Relaxed structures from a DFT study of the Σ13 (510)[001] symmetric tilt grain boundary in fcc Au

They can include metastable forms and reference structures, such as a clean host or a free molecule. Learned potentials proposed many of the starting structures, and made any amorphous part.

One form of the boundary (Au126), relaxed in r2SCAN:
126
Lattice="8.249 0 0 0 10.5154 0 0 0 26.1166" pbc="T T T"
Au 2.062 6.596 0.005
Au 6.187 6.566 0.054
Au 4.181 4.496 0.465
Au 8.193 4.496 0.465
Au 2.062 2.439 0.912
Au 6.187 2.461 0.976
Au 4.132 0.509 1.343
Au 8.241 0.509 1.343
Au 2.062 9.045 1.648
Au 6.187 9.082 1.631
Au 4.135 6.927 2.031
Au 8.239 6.927 2.031
Au 2.062 4.862 2.279
Au 6.187 4.858 2.568
Au 4.15 2.836 2.991
Au 8.224 2.836 2.991
Au 2.062 0.983 3.48
Au 6.187 1.056 3.71
Au 4.143 9.521 3.726
Au 8.23 9.521 3.726
Au 2.062 7.374 3.88
Au 6.187 7.472 3.853
Au 0.621 4.931 4.602
Au 3.504 4.931 4.602
Au 6.187 5.166 5.334
Au 0.136 1.354 5.575
Au 3.988 1.354 5.575
Au 0 7.486 5.73
Au 4.124 7.486 5.73
Au 2.062 9.639 5.754
Au 6.187 9.707 5.853
Au 2.062 3.218 6.44
Au 6.187 2.77 6.558
Au 4.139 5.088 7.264
Au 8.234 5.088 7.264
Au 2.062 7.179 7.588
Au 6.187 7.211 7.612
Au 0.033 9.312 7.849
Au 4.091 9.312 7.849
Au 2.062 0.792 8.005
Au 6.187 0.638 8.265
Au 0.002 2.63 8.547
Au 4.122 2.63 8.547
Au 2.062 4.715 9.121
Au 6.187 4.7 9.179
Au 4.128 6.805 9.574
Au 8.245 6.805 9.574
Au 6.187 8.832 9.937
Au 2.062 8.873 9.882
Au 0.031 0.326 10.265
Au 4.094 0.326 10.265
Au 2.062 2.306 10.614
Au 6.187 2.295 10.653
Au 0.017 4.321 11.106
Au 4.107 4.321 11.106
Au 2.062 6.411 11.522
Au 6.187 6.399 11.572
Au 0.015 8.434 11.947
Au 4.11 8.434 11.947
Au 2.062 10.416 12.313
Au 6.187 10.434 12.315
Au 0.011 1.907 12.698
Au 4.113 1.907 12.698
Au 2.062 3.949 13.113
Au 6.187 3.92 13.063
Au 0.056 6.019 13.523
Au 4.068 6.019 13.523
Au 2.062 8.054 14.035
Au 6.187 8.076 13.97
Au 0.008 10.006 14.401
Au 4.117 10.006 14.401
Au 2.062 1.434 14.689
Au 6.187 1.471 14.707
Au 0.01 3.588 15.089
Au 4.114 3.588 15.089
Au 6.187 5.654 15.337
Au 2.062 5.657 15.626
Au 0.025 7.68 16.049
Au 4.099 7.68 16.049
Au 6.187 9.533 16.539
Au 0.019 0.994 16.784
Au 4.106 0.994 16.784
Au 2.062 9.459 16.769
Au 2.062 3.044 16.912
Au 6.187 3.142 16.939
Au 4.745 5.584 17.66
Au 7.628 5.584 17.66
Au 2.062 5.35 18.393
Au 4.261 9.161 18.633
Au 8.113 9.161 18.633
Au 6.187 0.877 18.812
Au 0 3.029 18.788
Au 4.125 3.029 18.788
Au 2.062 0.808 18.912
Au 6.187 7.297 19.498
Au 2.062 7.745 19.616
Au 0.015 5.427 20.323
Au 4.11 5.427 20.323
Au 6.187 3.336 20.647
Au 2.062 3.304 20.671
Au 4.158 1.203 20.907
Au 8.216 1.203 20.907
Au 6.187 9.723 21.063
Au 2.062 9.877 21.323
Au 4.127 7.885 21.605
Au 8.247 7.885 21.605
Au 2.062 5.816 22.237
Au 6.187 5.801 22.18
Au 0.004 3.711 22.632
Au 4.121 3.711 22.632
Au 6.187 1.642 22.94
Au 2.062 1.683 22.996
Au 4.155 10.19 23.323
Au 8.218 10.19 23.323
Au 2.062 8.22 23.711
Au 6.187 8.209 23.672
Au 4.142 6.195 24.164
Au 8.232 6.195 24.164
Au 2.062 4.116 24.63
Au 6.187 4.105 24.58
Au 4.139 2.081 25.005
Au 8.234 2.081 25.005
Au 2.062 0.081 25.373
Au 6.187 0.1 25.372
Au 4.136 8.608 25.757
Au 8.238 8.608 25.757

One form of the boundary (Au64), relaxed in r2SCAN:
64
Lattice="4.1245 0 0 0 10.5154 0 0 0 26.5611" pbc="T T T"
Au 1.031 3.448 0.327
Au 3.093 1.42 0.816
Au 1.031 10.006 1.197
Au 3.093 8.051 1.532
Au 1.031 5.955 1.826
Au 3.093 3.821 2.26
Au 1.031 1.765 2.897
Au 3.093 10.508 3.517
Au 1.031 8.504 3.556
Au 3.093 6.282 3.746
Au 1.031 4.18 4.135
Au 3.093 2.478 5.295
Au 1.031 0.507 5.631
Au 1.031 6.525 5.578
Au 3.093 8.614 5.579
Au 1.031 3.983 6.828
Au 3.093 6.152 7.352
Au 1.031 8.425 7.605
Au 3.093 10.431 7.678
Au 1.031 1.686 8.279
Au 3.093 3.686 8.757
Au 1.031 5.798 9.228
Au 3.093 7.907 9.594
Au 1.031 9.89 9.96
Au 3.093 1.317 10.326
Au 1.031 3.336 10.749
Au 3.093 5.405 11.192
Au 1.031 7.46 11.602
Au 3.093 9.466 12.025
Au 1.031 0.932 12.392
Au 3.093 2.923 12.773
Au 1.031 4.975 13.151
Au 3.093 7.067 13.608
Au 1.031 9.095 14.096
Au 3.093 0.509 14.477
Au 1.031 2.465 14.812
Au 3.093 4.561 15.106
Au 1.031 6.695 15.54
Au 3.093 8.75 16.177
Au 1.031 0.007 16.798
Au 3.093 2.012 16.836
Au 1.031 4.233 17.027
Au 3.093 6.336 17.416
Au 1.031 8.038 18.576
Au 1.031 1.901 18.859
Au 3.093 3.991 18.858
Au 3.093 10.009 18.912
Au 3.093 6.533 20.108
Au 1.031 4.363 20.633
Au 3.093 2.09 20.886
Au 1.031 0.085 20.958
Au 3.093 8.829 21.559
Au 1.031 6.829 22.037
Au 3.093 4.717 22.509
Au 1.031 2.609 22.874
Au 3.093 0.625 23.241
Au 1.031 9.198 23.607
Au 3.093 7.18 24.03
Au 1.031 5.111 24.472
Au 3.093 3.055 24.883
Au 1.031 1.05 25.306
Au 3.093 9.583 25.673
Au 1.031 7.593 26.054
Au 3.093 5.54 26.431

One form of the boundary (Au128), relaxed in r2SCAN:
128
Lattice="8.249 0 0 0 10.5154 0 0 0 26.5483" pbc="T T T"
Au 6.187 6.398 0.037
Au 4.173 4.387 0.437
Au 8.2 4.387 0.437
Au 2.062 2.339 0.852
Au 6.187 2.372 0.911
Au 0.052 0.357 1.226
Au 4.073 0.357 1.226
Au 6.187 8.877 1.376
Au 2.062 8.894 1.621
Au 4.142 6.848 2.041
Au 8.232 6.848 2.041
Au 2.062 4.805 2.292
Au 6.187 4.86 2.586
Au 0.094 2.701 2.84
Au 4.031 2.701 2.84
Au 6.187 0.475 3.144
Au 6.187 7.684 3.8
Au 0.297 9.642 3.785
Au 3.828 9.642 3.785
Au 2.062 7.253 3.911
Au 2.062 1.403 4.305
Au 6.187 2.748 4.562
Au 0.586 4.824 4.629
Au 3.538 4.824 4.629
Au 6.187 5.441 5.411
Au 4.144 7.556 5.718
Au 8.229 7.556 5.718
Au 6.187 9.809 5.762
Au 2.062 9.631 5.985
Au 4.205 1.317 6.163
Au 8.168 1.317 6.163
Au 2.062 3.236 6.546
Au 6.187 3.286 7.173
Au 0.078 5.226 7.34
Au 4.047 5.226 7.34
Au 2.062 7.282 7.637
Au 6.187 7.315 7.67
Au 4.145 9.362 7.941
Au 8.228 9.362 7.941
Au 2.062 0.831 8.241
Au 6.187 0.775 8.315
Au 0.123 2.802 8.827
Au 4.001 2.802 8.827
Au 2.062 4.884 9.303
Au 6.187 4.947 9.39
Au 0.011 6.948 9.678
Au 4.114 6.948 9.678
Au 6.187 8.942 10.032
Au 2.062 8.965 9.99
Au 4.128 0.419 10.376
Au 8.246 0.419 10.376
Au 6.187 2.443 10.758
Au 2.062 2.428 10.878
Au 0.02 4.486 11.292
Au 4.104 4.486 11.292
Au 6.187 6.543 11.727
Au 2.062 6.557 11.694
Au 0.005 8.546 12.088
Au 4.12 8.546 12.088
Au 6.187 0.027 12.446
Au 2.062 10.505 12.393
Au 4.179 2.044 12.816
Au 8.194 2.044 12.816
Au 6.187 4.072 13.246
Au 2.062 4.117 13.311
Au 0.049 6.128 13.711
Au 4.076 6.128 13.711
Au 6.187 8.176 14.126
Au 2.062 8.143 14.185
Au 4.176 10.159 14.501
Au 8.197 10.159 14.501
Au 2.062 1.638 14.65
Au 6.187 1.621 14.895
Au 0.017 3.667 15.315
Au 4.107 3.667 15.315
Au 6.187 5.711 15.566
Au 2.062 5.655 15.861
Au 4.218 7.815 16.114
Au 8.155 7.815 16.114
Au 2.062 10.04 16.418
Au 4.421 0.873 17.059
Au 7.952 0.873 17.059
Au 2.062 2.831 17.074
Au 6.187 3.262 17.185
Au 6.187 9.113 17.579
Au 2.062 7.768 17.836
Au 4.711 5.692 17.903
Au 7.663 5.692 17.903
Au 2.062 5.074 18.685
Au 2.062 0.706 19.036
Au 0.02 2.959 18.992
Au 4.104 2.959 18.992
Au 6.187 0.884 19.259
Au 0.081 9.199 19.437
Au 4.043 9.199 19.437
Au 6.187 7.28 19.82
Au 2.062 7.23 20.447
Au 4.202 5.29 20.614
Au 8.171 5.29 20.614
Au 2.062 3.2 20.944
Au 6.187 3.233 20.911
Au 0.021 1.153 21.215
Au 4.104 1.153 21.215
Au 6.187 9.684 21.515
Au 2.062 9.741 21.589
Au 4.248 7.713 22.101
Au 8.126 7.713 22.101
Au 6.187 5.632 22.577
Au 2.062 5.568 22.664
Au 4.135 3.567 22.952
Au 8.238 3.567 22.952
Au 2.062 1.573 23.306
Au 6.187 1.551 23.265
Au 0.003 10.096 23.65
Au 4.121 10.096 23.65
Au 2.062 8.073 24.032
Au 6.187 8.087 24.152
Au 4.145 6.029 24.566
Au 8.229 6.029 24.566
Au 2.062 3.972 25.001
Au 6.187 3.958 24.968
Au 4.129 1.97 25.362
Au 8.244 1.97 25.362
Au 6.187 0.01 25.667
Au 2.062 10.489 25.72
Au 0.055 8.471 26.09
Au 4.07 8.471 26.09
Au 2.062 6.443 26.52

One form of the boundary (Au66), relaxed in r2SCAN:
66
Lattice="4.1245 0 0 0 10.5154 0 0 0 27.373" pbc="T T T"
Au 0.668 5.488 0.382
Au 2.682 3.454 0.782
Au 0.559 1.404 1.234
Au 2.683 9.93 1.654
Au 0.674 7.964 1.98
Au 2.784 5.885 2.372
Au 0.567 3.858 2.815
Au 2.532 1.794 3.191
Au 0.705 10.277 3.835
Au 2.856 8.358 4.07
Au 0.846 6.304 4.287
Au 2.393 4.105 4.987
Au 0.259 2.182 5.131
Au 3.116 6.496 6.219
Au 1.077 8.565 6.233
Au 3.171 10.486 6.299
Au 1.77 2.154 7.296
Au 3.76 4.083 7.467
Au 1.246 6.252 8.139
Au 3.366 8.317 8.385
Au 1.383 10.249 8.639
Au 3.639 1.749 9.234
Au 1.485 3.813 9.628
Au 3.414 5.838 10.055
Au 1.396 7.915 10.459
Au 3.508 9.888 10.801
Au 1.495 1.362 11.204
Au 3.503 3.407 11.653
Au 1.398 5.441 12.053
Au 3.487 7.484 12.467
Au 1.464 9.498 12.889
Au 3.523 0.973 13.243
Au 1.422 2.982 13.654
Au 3.456 5.028 14.068
Au 1.443 7.061 14.468
Au 3.565 9.111 14.921
Au 1.442 0.586 15.341
Au 3.45 2.551 15.667
Au 1.34 4.631 16.058
Au 3.558 6.657 16.501
Au 1.593 8.722 16.878
Au 3.42 0.238 17.521
Au 1.268 2.157 17.756
Au 3.279 4.211 17.973
Au 1.732 6.41 18.673
Au 3.865 8.333 18.818
Au 3.047 1.95 19.919
Au 1.008 4.019 19.906
Au 0.953 0.029 19.985
Au 2.355 8.362 20.982
Au 0.365 6.432 21.153
Au 2.879 4.263 21.826
Au 0.759 2.198 22.072
Au 2.741 0.267 22.326
Au 0.486 8.766 22.92
Au 2.639 6.702 23.314
Au 0.71 4.677 23.742
Au 2.728 2.6 24.146
Au 0.616 0.627 24.487
Au 2.63 9.153 24.891
Au 0.622 7.108 25.34
Au 2.727 5.074 25.739
Au 0.638 3.032 26.154
Au 2.661 1.018 26.575
Au 0.602 9.542 26.929
Au 2.703 7.533 27.341

One form of the boundary (Au60), relaxed in r2SCAN:
60
Lattice="4.1245 0 0 0 10.5154 0 0 0 25.0453" pbc="T T T"
Au 0 6.816 0.05
Au 2.062 4.769 0.505
Au 0 2.813 0.93
Au 2.062 0.885 1.247
Au 0 9.404 1.605
Au 2.062 7.305 1.937
Au 0 5.185 2.507
Au 2.062 3.194 3.065
Au 0 1.234 3.408
Au 2.062 9.734 3.635
Au 0 7.686 3.899
Au 2.062 5.885 4.378
Au 0 3.61 5.036
Au 0 9.834 5.538
Au 2.062 1.551 5.623
Au 0 6.808 6.583
Au 2.062 4.577 6.667
Au 2.062 8.868 7.17
Au 0 0.627 7.827
Au 2.062 2.429 8.306
Au 0 4.476 8.57
Au 2.062 6.492 8.797
Au 0 8.452 9.14
Au 2.062 10.443 9.699
Au 0 2.048 10.269
Au 2.062 4.147 10.601
Au 0 6.143 10.958
Au 2.062 8.07 11.275
Au 0 10.027 11.7
Au 2.062 1.559 12.156
Au 0 3.699 12.572
Au 2.062 5.747 13.028
Au 0 7.703 13.453
Au 2.062 9.63 13.77
Au 0 1.111 14.127
Au 2.062 3.21 14.459
Au 0 5.33 15.029
Au 2.062 7.322 15.588
Au 0 9.281 15.931
Au 2.062 0.781 16.158
Au 0 2.829 16.422
Au 2.062 4.631 16.901
Au 0 6.905 17.558
Au 0 0.681 18.061
Au 2.062 8.965 18.145
Au 0 3.707 19.105
Au 2.062 5.939 19.19
Au 2.062 1.647 19.692
Au 0 9.888 20.35
Au 2.062 8.087 20.829
Au 0 6.039 21.093
Au 2.062 4.024 21.32
Au 0 2.064 21.663
Au 2.062 0.072 22.221
Au 0 8.468 22.791
Au 2.062 6.369 23.123
Au 0 4.373 23.481
Au 2.062 2.445 23.798
Au 0 0.489 24.222
Au 2.062 8.957 24.678

The cleaved cell (Au126), relaxed in r2SCAN:
126
Lattice="8.249 0 0 0 10.5154 0 0 0 39.1166" pbc="T T F"
Au 4.132 5.325 7.044
Au 8.243 5.325 7.044
Au 2.063 7.222 7.339
Au 6.187 7.235 7.331
Au 0.001 9.185 7.658
Au 4.125 9.185 7.658
Au 6.187 0.649 7.992
Au 2.063 0.655 7.996
Au 4.13 2.605 8.23
Au 8.244 2.605 8.23
Au 2.063 4.523 8.679
Au 6.187 4.539 8.701
Au 4.136 6.805 9.361
Au 8.239 6.805 9.361
Au 2.063 8.827 9.685
Au 6.187 8.831 9.697
Au 0.004 0.335 10.007
Au 4.122 0.335 10.007
Au 2.063 2.321 10.4
Au 6.187 2.316 10.389
Au 0.009 4.335 10.774
Au 4.117 4.335 10.774
Au 2.063 6.355 11.244
Au 6.187 6.354 11.285
Au 0.006 8.423 11.71
Au 4.12 8.423 11.71
Au 2.063 10.412 12.052
Au 6.187 10.435 12.055
Au 0.005 1.91 12.44
Au 4.121 1.91 12.44
Au 2.063 3.93 12.835
Au 6.187 3.903 12.781
Au 0.059 5.995 13.252
Au 4.067 5.995 13.252
Au 6.187 8.059 13.724
Au 2.063 8.026 13.778
Au 0.007 9.978 14.145
Au 4.119 9.978 14.145
Au 2.063 1.412 14.423
Au 6.187 1.444 14.445
Au 0.01 3.571 14.834
Au 4.116 3.571 14.834
Au 6.187 5.623 15.054
Au 2.063 5.63 15.356
Au 0.029 7.66 15.807
Au 4.097 7.66 15.807
Au 6.187 9.486 16.329
Au 0.007 0.971 16.513
Au 4.119 0.971 16.513
Au 2.063 9.461 16.477
Au 2.063 3.005 16.65
Au 6.187 3.098 16.684
Au 4.744 5.528 17.37
Au 7.631 5.528 17.37
Au 2.063 5.308 18.128
Au 4.218 9.18 18.421
Au 8.157 9.18 18.421
Au 0.009 2.992 18.527
Au 4.117 2.992 18.527
Au 6.187 0.856 18.562
Au 2.063 0.777 18.657
Au 6.187 7.291 19.173
Au 2.063 7.685 19.384
Au 4.13 5.415 20.041
Au 8.245 5.415 20.041
Au 2.063 3.292 20.407
Au 6.187 3.314 20.377
Au 4.161 1.175 20.654
Au 8.214 1.175 20.654
Au 6.187 9.69 20.801
Au 2.063 9.838 21.071
Au 4.141 7.856 21.364
Au 8.234 7.856 21.364
Au 6.187 5.787 21.925
Au 2.063 5.811 21.953
Au 4.129 3.699 22.353
Au 8.246 3.699 22.353
Au 6.187 1.632 22.691
Au 2.063 1.668 22.721
Au 4.153 10.172 23.073
Au 8.221 10.172 23.073
Au 6.187 8.189 23.438
Au 2.063 8.193 23.478
Au 4.132 6.171 23.921
Au 8.243 6.171 23.921
Au 2.063 4.124 24.328
Au 6.187 4.13 24.336
Au 4.135 2.098 24.725
Au 8.24 2.098 24.725
Au 2.063 0.083 25.114
Au 6.187 0.073 25.116
Au 0.001 8.574 25.502
Au 4.125 8.574 25.502
Au 2.063 6.54 25.935
Au 6.187 6.55 25.943
Au 0.01 4.527 26.369
Au 4.116 4.527 26.369
Au 2.063 2.538 26.761
Au 6.187 2.54 26.765
Au 0.002 0.522 27.123
Au 4.124 0.522 27.123
Au 2.063 8.954 27.515
Au 6.187 8.998 27.493
Au 0.043 6.923 27.972
Au 4.083 6.923 27.972
Au 2.063 4.92 28.45
Au 6.187 4.946 28.41
Au 4.145 2.952 28.816
Au 8.23 2.952 28.816
Au 2.063 0.887 29.12
Au 6.187 0.94 29.149
Au 0.028 9.395 29.465
Au 4.098 9.395 29.465
Au 6.187 7.388 29.797
Au 2.063 7.183 30.116
Au 0.157 5.136 30.633
Au 3.969 5.136 30.633
Au 2.063 3.11 30.871
Au 6.187 3.258 30.918
Au -0.001 1.231 31.16
Au 4.127 1.231 31.16
Au 2.063 9.715 31.477
Au 6.187 9.851 31.499
Au 4.206 7.835 31.799
Au 8.169 7.835 31.799
Au 6.187 5.863 32.073

The cleaved cell (Au126), relaxed in r2SCAN:
126
Lattice="8.249 0 0 0 10.5154 0 0 0 39.1166" pbc="T T F"
Au 4.101 7.741 6.898
Au 2.132 9.736 7.19
Au 6.074 9.738 7.176
Au 8.23 1.104 7.506
Au 4.104 1.244 7.478
Au 2.038 3.13 7.812
Au 6.169 3.126 7.817
Au 8.225 5.009 8.111
Au 4.103 5.144 8.059
Au 1.89 7.033 8.361
Au 6.308 7.032 8.366
Au 8.222 9.07 8.851
Au 4.111 9.269 9.177
Au 2.02 0.78 9.513
Au 6.195 0.769 9.508
Au 4.104 2.84 9.836
Au 8.232 2.789 9.866
Au 2.064 4.839 10.167
Au 6.147 4.835 10.18
Au 8.225 6.799 10.533
Au 4.111 6.825 10.577
Au 1.999 8.809 10.984
Au 6.211 8.809 11.005
Au 8.231 0.332 11.452
Au 4.106 0.376 11.477
Au 2.042 2.408 11.873
Au 6.171 2.401 11.855
Au 4.097 4.424 12.236
Au 8.242 4.421 12.241
Au 2.036 6.426 12.608
Au 6.18 6.418 12.632
Au 4.101 8.43 13.028
Au 8.237 8.422 13.034
Au 2.039 10.418 13.445
Au 6.176 10.448 13.452
Au 4.103 1.952 13.876
Au 8.237 1.956 13.88
Au 6.167 3.978 14.23
Au 2.049 3.999 14.295
Au 0.039 6.047 14.665
Au 4.056 6.05 14.654
Au 2.049 8.056 15.136
Au 6.169 8.08 15.067
Au 4.108 10.005 15.511
Au 8.234 10.003 15.521
Au 2.045 1.431 15.828
Au 6.173 1.482 15.854
Au 4.104 3.614 16.256
Au 8.24 3.619 16.263
Au 6.171 5.687 16.492
Au 2.05 5.669 16.793
Au 0.017 7.684 17.185
Au 4.08 7.685 17.18
Au 6.173 9.525 17.674
Au 2.048 9.499 17.829
Au 4.108 0.995 17.917
Au 8.236 0.997 17.92
Au 2.05 3.019 18.06
Au 6.171 3.139 18.104
Au 4.721 5.58 18.802
Au 7.625 5.575 18.799
Au 2.048 5.307 19.568
Au 4.216 9.149 19.749
Au 8.13 9.157 19.759
Au 4.104 3.005 19.94
Au 8.242 3.006 19.943
Au 2.047 0.765 20.047
Au 6.173 0.847 19.96
Au 6.173 7.31 20.616
Au 2.049 7.714 20.766
Au 4.123 5.402 21.469
Au 8.224 5.407 21.467
Au 2.052 3.279 21.834
Au 6.171 3.298 21.802
Au 4.141 1.181 22.064
Au 8.206 1.171 22.06
Au 6.167 9.715 22.227
Au 2.053 9.85 22.473
Au 4.12 7.872 22.75
Au 8.225 7.88 22.741
Au 6.172 5.791 23.34
Au 2.05 5.813 23.36
Au 4.116 3.699 23.794
Au 8.232 3.691 23.777
Au 6.179 1.613 24.106
Au 2.047 1.651 24.15
Au 4.14 10.173 24.49
Au 8.214 10.173 24.501
Au 6.187 8.21 24.831
Au 2.036 8.215 24.874
Au 4.117 6.227 25.29
Au 8.23 6.215 25.288
Au 2.025 4.127 25.741
Au 6.198 4.122 25.737
Au 4.126 2.057 26.137
Au 8.228 2.08 26.155
Au 2.037 0.067 26.586
Au 6.192 0.061 26.587
Au 4.118 8.635 26.92
Au 8.233 8.631 26.983
Au 2.019 6.596 27.297
Au 6.205 6.6 27.298
Au 4.113 4.508 27.638
Au 8.235 4.544 27.782
Au 2.029 2.511 28.163
Au 6.201 2.514 28.175
Au 4.117 0.523 28.556
Au 8.237 0.567 28.625
Au 2.041 8.965 29.05
Au 6.19 8.959 29.071
Au 4.111 6.961 29.201
Au 8.239 6.947 29.374
Au 2.121 4.88 29.626
Au 6.099 4.89 29.631
Au 4.119 2.744 30.298
Au 8.229 2.911 30.516
Au 6.218 0.944 30.625
Au 2.01 0.963 30.618
Au 0.004 9.546 30.983
Au 4.105 9.652 30.979
Au 2.554 7.411 31.485
Au 5.627 7.407 31.509
Au 4.097 5.07 31.695
Au 1.351 4.782 32.199
Au 6.843 4.778 32.209
Au 8.217 7.167 32.218
